Relaxed structures: amorphous Hf50Lu39Si11 oxynitride with 13% N

A learned potential made each cell by melting and quenching, and DFT then relaxed it at 0 K.

A cell of the glass, with its volume free (Hf18Lu14N8O53Si4), relaxed in r2SCAN+rVV10:
97
Lattice="10.7781 0 0 0 10.7781 0 0 0 10.7781" pbc="T T T"
Lu 9.844 0.14 0.204
Lu 6.453 0.503 0.177
O 8.263 1.651 0.185
Hf 7.839 8.176 0.308
N 9.244 6.747 0.409
Hf 2.197 1.231 0.51
O 6.727 4.644 0.463
O 6.016 7.239 0.597
O 0.261 1.938 0.847
Hf 2.319 5.917 0.962
O 3.209 7.745 0.963
O 1.091 10.387 0.984
Si 10.405 3.399 1.112
O 3.853 10.697 1.095
O 9.214 9.279 1.427
Lu 4.963 3.612 1.457
O 0.885 4.368 1.596
O 6.602 9.602 1.635
O 3.042 2.495 1.869
Lu 8.344 5.374 1.859
N 6.071 1.588 2.235
O 9.18 3.32 2.217
O 0.99 7.037 2.207
Lu 1.941 8.984 2.341
Lu 4.926 7.136 2.496
N 3.561 5.235 2.565
Hf 5.084 10.558 2.799
O 7.237 7.004 2.962
Hf 8.264 9.524 3.14
Hf 7.591 2.386 3.232
O 6.793 4.288 3.178
Hf 2.157 3.77 3.264
O 3.887 8.91 3.281
O 8.946 0.651 3.488
O 9.316 5.609 3.946
O 0.377 3.005 3.984
Hf 0.231 6.896 4.071
N 6.552 9.559 4.24
O 1.747 0.706 4.321
O 9.574 8.564 4.275
O 1.439 8.468 4.416
O 4.494 0.481 4.558
O 1.449 5.341 4.598
Hf 7.189 5.728 4.642
Hf 10.62 1.193 4.666
O 5.209 7.189 4.752
O 3.19 3.234 4.92
O 7.102 2.229 5.141
Si 6.227 8.335 5.368
Lu 3.273 8.666 5.488
Hf 3.085 1.344 5.649
Lu 10.439 4.319 5.667
O 5.614 4.917 5.658
Lu 6.33 0.372 5.787
Lu 3.491 5.17 5.899
N 9.959 2.279 6.205
O 8.21 4.709 6.194
O 10.426 6.751 6.229
N 7.518 7.49 6.153
Hf 9.463 8.841 6.299
O 10.683 10.511 6.305
O 5.311 9.154 6.475
O 2.583 6.991 6.663
O 2.708 10.318 6.714
O 4.971 1.633 6.889
Lu 6.336 3.382 6.855
N 8.033 10.242 6.937
O 2.229 2.071 7.405
Hf 9.215 1.054 7.567
O 1.333 4.621 7.554
Hf 8.143 6.135 7.633
O 3.866 4.055 7.815
Hf 1.019 6.845 7.951
O 10.57 8.564 7.965
Hf 1.235 10.15 8.07
O 7.777 2.317 8.229
Si 2.34 3.503 8.224
Lu 6.549 9.09 8.298
O 6.826 4.839 8.564
O 9.862 5.904 8.572
Lu 4.179 1.545 8.818
O 4.841 7.642 8.928
O 2.012 8.445 8.878
O 10.548 0.501 8.986
O 7.453 7.321 9.145
O 5.251 10.479 9.309
O 2.559 0.202 9.504
O 2.433 2.889 9.768
Hf 5.569 6.048 9.833
Hf 7.654 3.289 10.011
O 7.91 9.869 9.954
O 0.992 6.049 10.056
Lu 3.664 9.071 10.068
O 5.627 2.439 10.209
Si 10.127 5.736 10.207
N 9.616 4.132 10.566
O 3.985 5.203 10.668

A cell of the glass, with its volume free (Hf18Lu14N8O53Si4), relaxed in r2SCAN+rVV10:
97
Lattice="10.708 0 0 0 10.708 0 0 0 10.708" pbc="T T T"
Si 4.719 3.606 0.138
Lu 10.081 5.127 0.226
O 2.366 7.151 0.623
Hf 5.341 0.859 0.735
N 1.712 9.967 0.811
O 8.391 6.548 0.932
O 5.995 2.914 0.99
O 3.562 4.368 0.976
O 10.694 7.113 0.993
O 8.996 1.139 1.136
Hf 4.169 6.34 1.171
O 9.397 9.117 1.194
O 6 5.692 1.316
O 6.784 10.166 1.276
O 4.552 8.344 1.515
N 8.894 3.811 1.632
O 1.969 1.995 1.818
Hf 10.475 2.515 1.924
Si 9.168 7.587 1.874
N 0.838 4.588 2.401
Hf 1.339 6.649 2.493
O 4.524 0.192 2.626
Hf 8.712 10.426 2.619
Lu 6.917 4.33 2.668
O 7.72 8.315 2.758
Hf 5.752 9.219 2.799
O 3.299 5.971 3.024
Lu 2.195 10.643 2.993
O 10.665 0.558 3.066
Hf 2.793 3.645 3.07
O 4.78 3.559 3.25
N 9.994 7.22 3.357
O 2.004 8.372 3.542
O 6.997 0.134 3.716
O 9.842 2.625 4.076
Lu 10.126 5.021 4.142
O 7.872 5.648 4.089
O 2.953 1.75 4.157
Lu 5.273 1.714 4.327
O 7.159 2.898 4.321
O 5.536 8.047 4.429
Hf 8.104 7.488 4.632
N 9.239 9.625 4.638
O 1.126 6.272 4.846
Lu 3.577 7.193 4.799
Si 8.545 2.807 5.115
O 2.225 4.065 5.059
Hf 0.441 8.273 5.07
O 1.484 10.275 5.134
Hf 10.468 0.619 5.171
Hf 7.401 10.308 5.76
O 5.534 0.147 5.913
O 9.028 4.11 5.929
N 8.599 1.399 6.037
Hf 2.696 2.329 6.122
O 4.664 2.743 6.144
O 9.571 7.104 6.134
O 2.161 7.994 6.322
O 7.346 8.336 6.398
O 0.65 1.901 6.535
O 4.142 6.043 6.651
Lu 1.945 5.409 6.804
O 10.694 9.507 6.878
O 3.208 0.633 7.103
Hf 2.047 9.76 7.374
Lu 5.35 4.229 7.493
Si 8.073 1.498 7.678
Lu 8.983 5.366 7.66
O 6.815 5.801 7.74
Lu 5.613 7.617 7.655
O 6.78 2.496 7.798
O 2.521 3.503 7.807
Hf 9.099 8.546 7.821
N 7.659 10.549 7.855
Lu 5.157 0.545 8.061
O 0.265 4.664 8.069
O 4.153 9.135 8.1
Hf 0.545 2.683 8.48
O 9.244 2.084 8.657
O 1.38 0.824 8.933
O 9.751 7.037 8.901
O 1.794 8.583 9.041
O 7.256 8.206 9.165
O 9.845 9.676 9.372
O 5.373 4.424 9.638
O 8.424 4.626 9.64
O 6.642 1.057 9.949
O 4.781 7.081 9.869
Lu 6.926 6.2 10.109
Lu 7.902 10.027 10.127
Hf 3.518 8.681 10.167
O 3.985 2.268 10.337
N 4.078 10.606 10.262
Lu 8.019 2.718 10.543
Hf 0.446 8.741 10.536
O 0.327 2.933 10.553
Hf 2.271 1.026 10.664

A cell of the glass, with its volume free (Hf18Lu14N8O53Si4), relaxed in r2SCAN+rVV10:
97
Lattice="10.6738 0 0 0 10.6738 0 0 0 10.6738" pbc="T T T"
N 6.637 2.849 0.077
Hf 8.392 7.133 0.126
Lu 0.85 6.43 0.18
O 3.769 9.334 0.222
Hf 8.765 3.363 0.447
O 6.663 10.158 0.4
O 8.855 1.194 0.572
O 4.493 1.421 0.726
Lu 3.799 4.939 0.729
O 9.253 9.149 0.678
Hf 5.559 8.46 0.869
Lu 2.617 0.595 0.951
O 2.288 2.935 1.101
Si 5.62 2.393 1.313
O 4.264 6.91 1.527
O 9.774 6.605 1.561
O 1.517 8.044 1.587
O 7.022 7.24 1.671
N 0.496 0.317 1.908
Hf 7.735 10.627 2.003
O 4.999 3.773 2.074
O 10.633 3.121 2.283
O 8.117 4.005 2.345
O 2.255 5.297 2.29
O 6.384 1.516 2.531
Lu 6.508 5.41 2.684
Lu 10.35 8.584 2.687
O 5.87 9.432 2.735
Si 10.488 1.581 2.828
Hf 2.776 7.298 2.916
O 2.945 1.222 3.106
Hf 2.172 3.372 3.15
Lu 9.948 5.111 3.201
O 8.331 9.222 3.238
O 8.97 1.235 3.26
O 5.374 6.864 3.836
O 0.577 6.95 3.838
Lu 4.677 0.15 3.858
O 2.968 9.213 3.903
O 8.203 6.496 3.971
O 0.786 1.967 4.234
Lu 7.637 2.636 4.258
Hf 6.911 8.139 4.276
Hf 1.681 0.14 4.597
O 1.031 4.507 4.565
O 0.095 9.631 4.569
O 6.431 4.408 4.78
O 3.334 3.429 4.863
O 9.095 4.026 4.932
O 2.994 6.826 4.941
O 5.958 1.352 5.103
Lu 4.775 5.66 5.512
O 5.498 9.308 5.516
Hf 1.075 6.406 5.691
Hf 8.104 5.525 5.794
N 3.278 0.251 5.925
O 8.109 9.191 5.905
O 6.651 6.96 6.093
O 8.393 1.428 6.177
Hf 1.506 3.212 6.15
Hf 3.423 8.717 6.15
Hf 6.924 0.047 6.362
Lu 4.64 2.467 6.423
O 9.879 6.34 6.529
O 1.414 8.271 6.507
Lu 10.18 9.37 6.577
N 0.666 0.686 6.711
O 2.103 5.075 6.924
O 4.242 7.041 7.179
O 10.644 3.533 7.302
O 4.923 4.397 7.318
O 2.808 2.439 7.542
Hf 9.647 1.81 7.645
O 7.644 5.057 7.684
Hf 2.338 0.513 7.837
Lu 6.023 8.071 7.878
O 6.069 2.052 7.977
N 3.553 9.412 8.146
O 6.589 10.081 8.147
Hf 3.455 5.574 8.427
Lu 9.623 5.006 8.572
O 9.408 0.039 8.721
Hf 6.481 3.91 8.876
N 8.571 2.847 9.007
O 9.967 6.999 9.49
Lu 7.199 0.943 9.565
N 2.633 7.074 9.611
Si 2.878 8.757 9.584
O 2.49 4.26 9.706
O 5.058 5.196 9.711
O 1.211 1.695 9.828
O 1.524 9.828 9.763
O 6.591 7.757 9.876
O 8.032 5.19 10.324
Si 1.365 3.264 10.404
N 0 4.236 10.484
Hf 10.362 10.582 10.573

A cell of the glass, with its volume free (Hf18Lu14N8O53Si4), relaxed in r2SCAN+rVV10:
97
Lattice="10.8727 0 0 0 10.8727 0 0 0 10.8727" pbc="T T T"
O 2.614 4.689 0.089
Lu 0.531 5.65 0.076
Hf 1.815 8.792 0.06
Hf 9.454 9.37 0.18
O 7.792 8.207 0.443
Lu 5.707 8.927 0.526
Hf 0.575 1.246 0.587
O 9.304 5.539 0.712
O 5.939 0.25 0.789
O 3.397 7.826 0.779
N 10.001 2.5 0.888
N 0.12 8.216 1.047
O 4.275 2.849 1.062
O 1.991 10.48 1.176
O 7.192 2.567 1.704
Hf 5.917 4.173 1.787
O 10.024 10.727 1.757
Hf 2.588 3.903 2.123
O 7.049 5.807 2.083
O 1.769 1.861 2.222
O 0.931 4.972 2.164
Hf 8.874 1.873 2.442
O 4.17 5.164 2.41
O 5.724 8.276 2.486
Si 2.306 0.299 2.648
Lu 5.668 1.186 2.751
O 7.599 0.251 2.939
Lu 9.816 5.657 2.94
O 3.842 0.218 2.96
Lu 3.911 7.291 3.016
O 9.001 7.808 2.96
Hf 10.64 8.995 3.116
O 9.197 3.641 3.371
Hf 7.14 7.324 3.572
O 5.929 3.456 3.77
N 1.338 10.434 3.841
O 3.14 3.283 3.986
O 0.502 7.153 4.033
O 5.441 6.592 4.496
O 3.871 8.683 4.59
O 9.645 9.967 4.571
O 2.817 5.982 4.675
O 8.227 5.876 4.752
Hf 7.7 10.587 4.848
O 5.832 0.642 4.978
O 8.785 1.604 4.98
Lu 7.785 3.662 4.998
Lu 4.643 4.706 5.021
O 6.982 8.719 5.063
Si 1.489 6.67 5.268
Lu 10.823 0.767 5.363
Si 2.594 2.647 5.358
O 2.996 1.078 5.549
O 1.022 2.816 5.533
Hf 2.633 9.87 5.474
O 1.856 8.054 6.077
Lu 5.257 8.009 6.218
O 3.694 3.201 6.458
O 0.828 5.843 6.522
Hf 4.844 1.279 6.594
O 6.232 5.202 6.585
O 6.472 2.493 6.703
O 0.939 10.32 6.745
N 8.906 4.076 6.9
Hf 8.147 6.029 6.9
O 8.132 10.624 6.913
O 9.504 7.586 6.987
N 4.255 10.1 6.992
Lu 0.115 3.929 7.328
Lu 8.467 1.854 7.404
O 10.617 1.667 7.53
O 6.92 7.755 7.648
Lu 0.661 7.838 7.869
Hf 8.37 8.984 8.002
O 4.017 7.692 8.273
Lu 6.284 3.951 8.439
Si 3.828 9.375 8.48
Hf 1.048 0.439 8.572
O 4.836 1.841 8.835
O 4.233 4.623 8.976
O 7.909 5.586 8.983
N 2.221 9.591 9.026
N 7.604 2.219 9.312
O 9.956 8.507 9.278
O 10.727 4.43 9.369
O 4.959 9.873 9.549
O 1.707 6.979 9.673
O 7.83 10.144 9.651
Hf 6.373 0.687 9.829
N 1.833 1.888 9.825
Hf 3.743 6.36 9.853
Hf 3.528 2.972 10.034
O 10.731 10.793 10.05
Lu 8.919 3.633 10.329
O 5.532 6.877 10.532
O 6.566 4.382 10.755
Hf 7.484 6.261 10.857

A cell of the glass, with its volume free (Hf18Lu14N8O53Si4), relaxed in r2SCAN+rVV10:
97
Lattice="10.7578 0 0 0 10.7578 0 0 0 10.7578" pbc="T T T"
O 8.08 9.966 0.056
O 6.778 4.817 0.342
Hf 1.125 9.016 0.273
O 8.227 7.469 0.414
Lu 3.446 6.813 0.461
Hf 3.942 10.45 0.462
O 5.246 1.509 0.738
O 10.123 4.858 0.732
Lu 9.498 0.549 1.134
O 2.069 0.016 1.193
Hf 4.227 3.284 1.326
O 1.459 6.251 1.252
O 0.464 2.109 1.445
O 8.118 2.102 1.389
O 4.285 5.263 1.578
Hf 9.82 6.76 1.592
O 5.566 9.923 1.632
Hf 7.357 8.82 1.655
O 3.316 8.446 1.944
N 0.157 8.685 2.039
Hf 6.305 5.517 2.177
Hf 6.525 1.208 2.297
Lu 0.799 4.117 2.385
O 8.268 5.57 2.402
N 5.838 3.277 2.61
O 5.967 7.557 2.609
O 8 10.503 2.61
N 2.831 2.831 2.714
O 8.652 7.989 3.088
Lu 1.795 0.895 3.162
Lu 1.821 7.295 3.175
O 10.485 0.435 3.322
O 10.596 6.03 3.5
Hf 4.633 9.158 3.476
O 5.233 0.502 3.717
Hf 9.984 9.322 3.872
O 2.27 5.214 4.027
Si 6.208 3.586 4.226
O 2.928 9.981 4.202
O 0.325 3.186 4.298
N 6.343 5.259 4.411
Lu 8.423 6.211 4.43
O 7.531 2.655 4.615
O 3.711 7.543 4.569
Hf 3.032 3.501 4.693
O 0.748 8.415 4.833
Lu 9.558 1.718 4.865
O 4.999 3.015 5.244
O 8.735 10.318 5.188
O 2.525 1.577 5.358
O 5.502 9.292 5.454
Lu 0.65 5.25 5.567
O 7.525 7.703 5.679
Lu 4.636 0.639 5.776
Lu 5.558 6.874 5.812
Hf 2.526 8.496 5.95
O 0.295 0.426 6.222
O 9.345 5.3 6.186
O 2.033 3.872 6.505
Hf 7.415 9.597 6.487
Si 1.794 0.831 6.644
N 1.687 6.749 6.808
O 6.475 0.703 6.885
Lu 7.159 2.801 6.949
O 2.797 10.333 6.915
O 9.136 2.16 6.951
O 7.077 5.343 7.45
N 4.062 7.733 7.371
O 4.173 2.051 7.646
O 4.06 5.097 7.613
Si 8.69 5.687 7.645
Si 3.026 6.421 7.774
O 8.935 10.046 7.928
O 1.446 1.639 8.047
Hf 10.071 0.877 8.148
O 9.082 7.17 8.104
Hf 2.868 3.422 8.312
O 6.904 8.627 8.315
O 9.365 4.732 8.79
Hf 5.046 8.547 8.925
N 6.854 2.889 9.059
Lu 5.837 4.991 9.24
Hf 5.268 1.719 9.322
O 2.523 6.139 9.326
Hf 8.916 8.654 9.465
O 5.176 10.451 9.567
O 9.896 1.988 9.824
O 1.509 3.569 9.824
Lu 0.433 5.51 9.753
O 4.302 3.602 9.916
N 0.134 10.416 9.991
O 5.274 6.993 10.079
O 3.194 1.348 10.16
O 3.137 8.874 10.158
O 10.614 7.585 10.28
Hf 1.202 1.575 10.446
Lu 8.472 3.543 10.566

A cell of the glass, with its volume free (Hf18Lu14N8O53Si4), relaxed in r2SCAN+rVV10:
97
Lattice="10.9103 0 0 0 10.9103 0 0 0 10.9103" pbc="T T T"
O 7.304 3.364 0.055
Lu 6.538 7.603 0.336
O 10.296 4.198 0.528
O -0.001 7.513 0.523
O 4.938 2.747 0.682
Hf 3.416 5.946 0.695
O 0.89 1.524 0.878
O 8.283 8.954 0.948
N 8.084 6.231 1.014
Lu 1.642 8.734 1.07
Si 7.754 10.459 1.137
Hf 9.928 2.183 1.204
Lu 2.73 2.705 1.222
O 1.819 4.729 1.491
O 4.229 10.896 1.466
O 5.209 8.497 1.719
O 8.94 0.469 1.778
Si 0.259 4.54 1.923
Hf 9.4 7.437 1.863
Hf 6.401 3.639 2.035
O 2.711 7.197 2.132
O 4.675 4.901 2.327
Si 5.145 9.931 2.415
O 8.303 2.803 2.492
O 6.771 10.423 2.534
O 10.673 5.866 2.763
N 10.881 3.185 2.867
O 0.407 8.672 2.931
O 5.924 2.051 3.123
O 2.672 1.97 3.198
Hf 7.785 1.129 3.542
O 7.134 4.953 3.624
Hf 1.455 6.98 3.735
O 8.759 7.888 3.835
O 4.689 10.195 3.955
Lu 0.868 1.714 4.314
Lu 9.213 3.902 4.259
Hf 4.661 5.35 4.328
N 9.434 0.266 4.428
O 5.579 7.322 4.467
Lu 4.252 1.576 4.559
O 2.689 5.589 4.745
Hf 10.337 9.33 4.683
Hf 7.473 6.588 4.849
O 2.755 8.121 4.805
O 4.74 3.574 5.06
O 7.838 2.397 5.184
O 1.07 10.564 5.313
N 0.336 7.266 5.433
Hf 4.453 8.795 5.484
O 10.474 2.751 5.692
O 9.117 5.442 5.742
O 2.387 1.745 6.043
O 6.085 5.461 5.995
O 5.585 1.435 6.267
Lu 9.086 1.126 6.449
O 9.427 9.149 6.447
Si 2.112 0.179 6.501
Hf 2.108 6.665 6.569
Lu 6.337 3.413 6.699
O 6.117 9.26 6.706
N 3.595 10.302 6.688
O 7.757 7.276 6.811
Hf 9.857 7.089 6.947
O 3.921 7.459 7.208
Lu 10.473 3.925 7.476
Hf 5.511 0.036 7.595
N 1.451 5.164 7.719
O 8.53 2.814 7.931
Lu 5.827 6.528 7.86
O 1.173 7.926 7.874
O 1.366 10.907 7.941
N 7.706 0.148 7.997
O 4.628 4.212 7.987
Hf 7.964 9.004 8.014
Lu 2.629 3.478 8.352
O 0.688 2.548 8.602
O 9.805 5.641 8.582
Lu 2.772 9.168 8.68
O 6.895 4.911 8.82
O 9.565 8.123 8.807
O 5.76 1.971 9.029
O 6.624 8.058 9.196
O 4.542 10.299 9.304
Hf 7.835 1.562 9.446
Lu 0.519 6.783 9.496
Hf 0.967 0.944 9.792
Hf 5.376 3.992 9.858
O 2.912 1.649 10.054
O 9.736 1.383 10.207
Lu 8.544 5.006 10.242
O 3.263 4.314 10.321
O 1.58 9.989 10.319
O 2.595 7.353 10.368
Hf 4.867 0.812 10.66
O 5.249 5.917 10.71
N 6.876 0.284 10.869
